Relaxed surfaces of AgNbO3 (P21/c)

Miller indices refer to the conventional cell with roughly a = 9.1 Å, b = 5.0 Å, c = 5.6 Å, beta = 89.5°. A slab's termination, or an adsorbate's site, needn't be the most stable one. Unless it was free, the lattice is the bulk crystal's, which may come from another functional.

A (001) slab (8 Ag, 8 Nb and 24 O atoms), relaxed in r2SCAN with the first 18 atoms held:
40
Lattice="5.0421 0 0 0 9.0025 0 0 0 25.4314" pbc="T T F"
O 1.605 8.003 10.742
O 3.242 2.602 10.767
Nb 2.604 0.911 11.043
Ag 0.354 3.322 11.227
Ag 2.876 4.718 11.456
Nb 0.083 7.128 11.64
O 4.126 0.037 11.941
O 0.721 5.438 11.916
O 1.53 1.258 12.544
O 3.512 6.589 12.887
O 4.321 2.409 13.515
O 0.916 7.81 13.49
Nb 4.96 0.719 13.792
Ag 2.167 3.129 13.976
Ag 4.688 4.525 14.204
Nb 2.438 6.936 14.389
O 1.8 5.245 14.665
O 3.437 8.847 14.69
O 3.671 7.216 7.332
O 4.614 2.176 7.417
Ag 0.162 5.741 7.758
O 1.184 8.377 7.939
Ag 3.301 3.678 8.286
Nb 0.027 0.786 8.47
O 2.046 5.415 8.759
Nb 2.606 7.24 8.759
O 3.433 0.212 9.247
O 0.998 1.57 9.811
O 4.045 6.782 10.131
O 0.997 1.064 15.301
O 4.044 6.276 15.62
O 1.609 7.635 16.184
Nb 2.436 0.607 16.673
O 2.996 2.432 16.672
Nb 5.015 7.06 16.962
Ag 1.741 4.169 17.145
O 3.858 8.473 17.492
Ag 4.88 2.106 17.674
O 0.428 5.671 18.015
O 1.371 0.631 18.099

A (11-1) slab (16 Ag, 16 Nb and 48 O atoms), relaxed in r2SCAN with the first 32 atoms held:
80
Lattice="7.4694 0 0 -2.9393 9.8908 0 0 0 27.747" pbc="T T F"
O 6.082 3.36 11.375
Nb 6.879 1.348 11.616
O 4.081 9.417 11.646
Nb 3.033 1.399 11.727
O -0.987 6.264 11.757
O 4.845 1.075 12.1
O 3.949 5.161 12.269
Nb 5.761 4.836 12.642
O -0.628 9.863 12.612
O 1.774 6.71 12.724
Nb 1.914 4.887 12.753
O 2.712 2.876 12.994
Ag 4.231 7.722 13.127
O -0.227 1.687 13.427
O 0.18 4.352 13.526
Ag 0.018 7.941 13.602
Ag 2.433 9.744 14.145
O 5.21 3.442 14.221
O 5.618 6.107 14.32
Ag 1.159 0.072 14.62
O 2.679 4.919 14.753
O 3.616 1.085 15.023
Nb 3.476 2.907 14.994
Nb -0.37 2.958 15.105
O 3.079 7.823 15.135
O 1.441 2.634 15.478
O 0.546 6.72 15.647
O 6.377 1.531 15.99
Nb 2.357 6.395 16.02
Nb -1.489 6.446 16.131
O -1.63 8.269 16.101
O -0.692 4.435 16.372
O 4.143 0.089 7.254
O -0.65 8.137 7.386
O 0.221 0.07 7.638
Ag 1.145 6.815 7.613
O 5.364 2.285 7.715
Nb 2.437 0.067 8.036
O 2.055 1.969 7.95
Nb 5.941 0.255 8.159
Ag -1.738 6.635 8.161
O 2.094 4.948 8.308
O -0.137 3.539 9.043
O 4.921 4.975 8.997
O 2.714 8.484 8.963
Nb 1.7 3.38 9.193
Nb 5.363 3.203 9.291
O 6.018 1.2 9.799
O -0.094 9.82 9.834
Ag 3.441 6.469 9.887
Ag 0.283 6.14 10.008
O 3.574 2.695 10.101
Ag -1.668 8.221 10.68
O 1.136 1.852 10.844
O 1.643 4.499 10.961
Ag 1.804 8.372 11.107
Ag 0.647 9.313 16.64
O 3.748 3.295 16.786
O 4.255 5.942 16.903
Ag 4.119 9.464 17.067
O 1.816 5.099 17.646
Ag 5.107 1.654 17.739
Ag 1.949 1.326 17.86
O -0.628 6.594 17.948
O 2.545 7.865 17.913
Nb 0.027 4.591 18.456
Nb 3.69 4.414 18.554
O 5.527 4.255 18.704
O 0.47 2.82 18.75
O -0.263 9.201 18.784
O 3.296 2.847 19.439
Ag -0.342 1.16 19.586
Nb -0.551 7.539 19.588
Nb 2.953 7.727 19.711
O 3.335 5.826 19.797
O 0.026 5.509 20.032
Ag 4.245 0.98 20.134
O 5.169 7.724 20.109
O 3.101 9.549 20.361
O 1.247 7.706 20.493

A (100) slab (8 Ag, 8 Nb and 24 O atoms), relaxed in r2SCAN:
40
Lattice="5.0421 0 0 0 5.5108 0 0 0 31.3322" pbc="T T F"
Ag 0.221 1.821 7.646
Ag 2.3 4.577 7.646
O 3.095 1.247 8.088
O 4.468 4.002 8.088
O 0.959 0.39 9.439
O 1.562 3.145 9.439
Nb 2.608 1.643 9.811
Nb 4.955 4.399 9.811
O 4.149 2.58 10.595
O 3.414 5.336 10.595
O 1.621 1.477 11.761
O 0.9 4.232 11.761
Nb 0.088 2.429 12.552
Nb 2.433 5.184 12.552
O 4.061 0.941 12.98
O 3.502 3.697 12.98
O 1.816 0.059 14.228
O 0.705 2.814 14.228
Ag 2.878 2.411 14.952
Ag 4.685 5.166 14.952
Ag 0.357 2.233 16.38
Ag 2.164 4.988 16.38
O 3.226 1.829 17.104
O 4.337 4.584 17.104
O 0.981 0.947 18.353
O 1.54 3.702 18.353
Nb 2.609 2.215 18.781
Nb 4.954 4.97 18.781
O 3.422 0.411 19.572
O 4.142 3.167 19.572
O 1.628 2.063 20.737
O 0.893 4.819 20.737
Nb 2.434 0.245 21.521
Nb 0.087 3 21.521
O 4.083 1.498 21.894
O 3.48 4.253 21.894
O 1.947 0.641 23.244
O 0.574 3.396 23.244
Ag 4.821 0.067 23.686
Ag 2.742 2.822 23.686

A (001) slab (12 Ag, 12 Nb and 36 O atoms), relaxed in r2SCAN with the first 26 atoms held:
60
Lattice="5.0421 0 0 0 9.0025 0 0 0 30.9287" pbc="T T F"
O 4.126 0.037 11.941
O 0.721 5.438 11.916
O 1.53 1.258 12.544
O 3.512 6.589 12.887
O 4.321 2.409 13.515
O 0.916 7.81 13.49
Nb 4.96 0.719 13.792
Ag 2.167 3.129 13.976
Ag 4.688 4.525 14.204
Nb 2.438 6.936 14.389
O 1.8 5.245 14.665
O 3.437 8.847 14.69
O 0.991 1.066 15.293
O 4.052 6.396 15.636
O 1.605 7.617 16.239
O 3.242 2.216 16.264
Nb 2.604 0.526 16.54
Ag 0.354 2.936 16.724
Ag 2.876 4.333 16.953
Nb 0.083 6.743 17.137
O 0.721 5.053 17.414
O 4.126 8.654 17.439
O 1.53 0.873 18.041
O 3.512 6.203 18.385
O 4.321 2.024 19.013
O 0.916 7.425 18.988
O 3.636 7.184 7.31
O 4.593 2.18 7.453
Ag 0.141 5.744 7.754
O 1.168 8.405 7.925
Ag 3.272 3.688 8.302
Nb 0.027 0.805 8.51
Nb 2.584 7.248 8.74
O 2.007 5.422 8.763
O 3.435 0.178 9.261
O 1.017 1.61 9.831
O 3.991 6.759 10.147
O 3.318 2.556 10.714
O 1.512 8.02 10.685
Nb 2.607 0.911 11.071
Ag 0.396 3.42 11.124
Ag 2.894 4.71 11.407
Nb 0.075 7.129 11.627
Nb 4.968 0.333 19.302
Ag 2.148 2.751 19.521
Ag 4.646 4.042 19.805
Nb 2.435 6.551 19.858
O 1.724 4.905 20.215
O 3.531 8.444 20.244
O 1.051 0.702 20.782
O 4.025 5.852 21.097
O 1.607 7.283 21.668
Nb 2.458 0.214 22.188
O 3.035 2.04 22.165
Nb 5.015 6.657 22.419
Ag 1.77 3.774 22.627
O 3.874 8.059 23.003
Ag 4.901 1.717 23.175
O 0.449 5.282 23.476
O 1.406 0.277 23.619
